Relaxed structures from a DFT study of interstitial H in amorphous Ga-Zn oxide (Ga:Zn = 5:1)

They can include metastable forms and reference structures, such as a clean host or a free molecule. Learned potentials proposed many of the starting structures, and made any amorphous part.

A periodic cell (Ga60HO102Zn12, charge -1), relaxed in HSE06:
175
Lattice="12.7802 0 0 0 12.7802 0 0 0 12.7802" pbc="T T T"
O 10.003 12.526 0.077
O 0.8 2.774 0.194
H 4.725 3.083 0.318
Ga 4.993 8.17 0.349
Ga 9.327 10.745 0.269
O 4.523 6.392 0.397
O 0.372 9.825 0.401
Ga 0.502 7.97 0.481
O 4.288 3.893 0.601
O 10.952 4.478 0.581
Zn 8.226 7.231 0.604
O 5.834 12.748 0.583
O 3.021 1.364 0.703
O 6.875 4.262 0.676
Ga 1.272 11.337 0.698
Ga 11.854 2.838 0.847
Ga 4.036 12.658 0.879
O 9.47 9.066 0.963
O 8.484 1.605 1.135
Zn 2.373 3.281 1.475
Ga 5.572 5.34 1.482
O 1.974 7.542 1.469
O 11.947 7.247 1.575
O 8.279 11.698 1.761
O 11.343 1.346 1.859
Ga 7.601 3.053 1.858
Ga 9.723 0.305 2.006
O 5.006 9.046 2.013
Ga 6.809 0.166 2.132
Ga 11.303 5.488 2.241
Ga 2.568 5.659 2.158
O 6.943 6.52 2.233
Ga 10.415 8.156 2.183
O 9.584 6.473 2.275
O 1.177 12.258 2.265
O 12.252 3.835 2.514
O 10.911 11.626 2.534
O 3.952 12.047 2.593
O 6.319 1.936 2.667
Ga 12.326 0.018 2.838
O 4.403 5.47 2.873
O 8.616 4.015 3.047
Ga 4.176 10.304 3.083
Ga 1.698 8.226 3.172
Zn 6.161 8.028 3.321
O 2.096 2.326 3.416
Ga 8.19 5.812 3.488
Zn 7.926 10.692 3.493
Zn 2.549 0.331 3.552
O 2.519 9.777 3.602
O 9.116 1 3.698
O 2.136 6.556 3.793
O 6.636 12.123 3.771
Ga 0.22 2.86 3.872
O 10.481 8.886 3.883
O 7.757 8.898 3.966
Zn 9.678 2.785 4.054
O 11.523 5.985 4.118
O 0.294 8.749 4.199
Ga 10.818 10.722 4.168
O 12.492 1.151 4.269
Ga 5.643 2.01 4.413
O 4.572 3.469 4.604
Ga 4.942 5.421 4.632
O 5.061 7.326 4.776
O 4.923 10.217 4.799
O 12.357 11.43 4.762
O 4.502 0.622 4.926
O 6.766 5.163 4.855
Ga 11.858 7.64 4.939
Ga 2.768 3.253 4.973
O 9.262 11.204 4.963
O 11.114 3.371 5.106
O 1.012 4.056 5.064
O 8.816 6.641 5.119
Zn 1.232 10.381 5.069
Ga 8.607 0.251 5.332
Ga 8.938 8.508 5.372
Ga 5.599 11.899 5.396
O 1.87 12.437 5.379
O 7.094 1.963 5.534
Ga 12.166 4.939 5.599
Ga 2.019 6.419 5.584
Ga 4.433 8.666 5.816
Ga 0.043 0.156 5.87
O 3.383 5.188 5.949
O 0.271 6.537 6.099
O 2.654 8.059 6.214
Ga 7.765 5.727 6.338
O 10.744 8.268 6.308
O 7.249 12.16 6.345
Ga 3.209 0.36 6.488
O 9.873 1.005 6.491
O 2.801 2.187 6.457
O 12.77 1.821 6.822
Ga 11.062 2.609 6.822
O 8.044 9.179 6.915
Ga 7.039 2.956 7.05
O 8.466 4.173 7.012
O 4.536 11.976 7.04
O 1.002 10.128 7.097
O 11.672 4.412 7.36
O 11.869 12.206 7.385
O 4.966 8.993 7.453
Ga 7.943 10.935 7.504
Ga 3.876 4.648 7.684
O 7.056 6.684 7.738
Ga 1.772 8.614 7.735
O 5.637 4.022 7.758
Ga 1.453 2.203 7.876
O 2.109 0.434 8.114
Ga 11.292 8.056 8.057
Ga 6.584 8.527 8.098
Ga 10.383 0.26 8.224
Ga 12.537 10.8 8.285
O 2.384 3.828 8.363
O 0.294 7.738 8.501
O 7.668 2.133 8.559
O 10.436 2.224 8.571
O 4.408 6.132 8.627
O 9.246 11.593 8.652
O 6.631 10.559 8.754
Ga 5.092 11.571 8.755
Zn 8.964 3.65 8.941
O 10.496 6.657 8.916
O 11.163 9.682 8.92
Ga 11.658 5.242 8.996
Ga 6.163 5.543 9.032
O 2.567 8.304 9.341
O 5.298 0.435 9.625
O 0.493 2.594 9.624
Ga 2.095 12.235 9.649
O 3.53 11.056 9.688
O 7.802 5.008 9.816
O 5.916 8.017 9.847
Ga 6.801 1.417 9.941
O 0.47 5.423 9.918
O 8.479 8.732 9.864
O 0.685 11.06 9.873
O 11.29 0.363 9.974
Zn 8.871 6.814 10.049
Ga 4.101 7.492 9.995
Ga 9.603 10.259 10.021
Ga 11.51 2.288 10.131
Ga 1.638 4.022 10.062
Ga 1.269 7.114 10.133
O 10.743 4.174 10.229
Zn 4.12 1.911 10.662
O 2.523 0.799 10.819
O 5.565 5.256 10.911
O 2.848 6.267 10.869
Ga 6.952 9.206 11
O 8.017 0.614 11.055
O 5.913 2.577 11.077
O 3.024 3.551 11.108
Zn 12.618 9.762 11.149
Ga 3.914 10.395 11.365
O 5.708 10.619 11.352
O 10.884 10.622 11.413
Ga 6.926 4.11 11.474
O 0.258 7.883 11.452
O 8.279 10.611 11.537
O 8.64 3.338 11.702
O 3.878 8.626 11.72
Ga 11.431 12.454 11.656
Ga 3.94 5.076 11.806
Zn 6.871 12.042 11.839
Ga 9.927 4.691 11.875
O 9.131 6.312 11.917
O 10.997 2.008 11.954
Ga 9.132 1.563 12.156
Ga 1.583 1.285 12.302
O 0.367 12.603 12.385
O 6.762 8.24 12.587
O 3.032 11.32 12.752
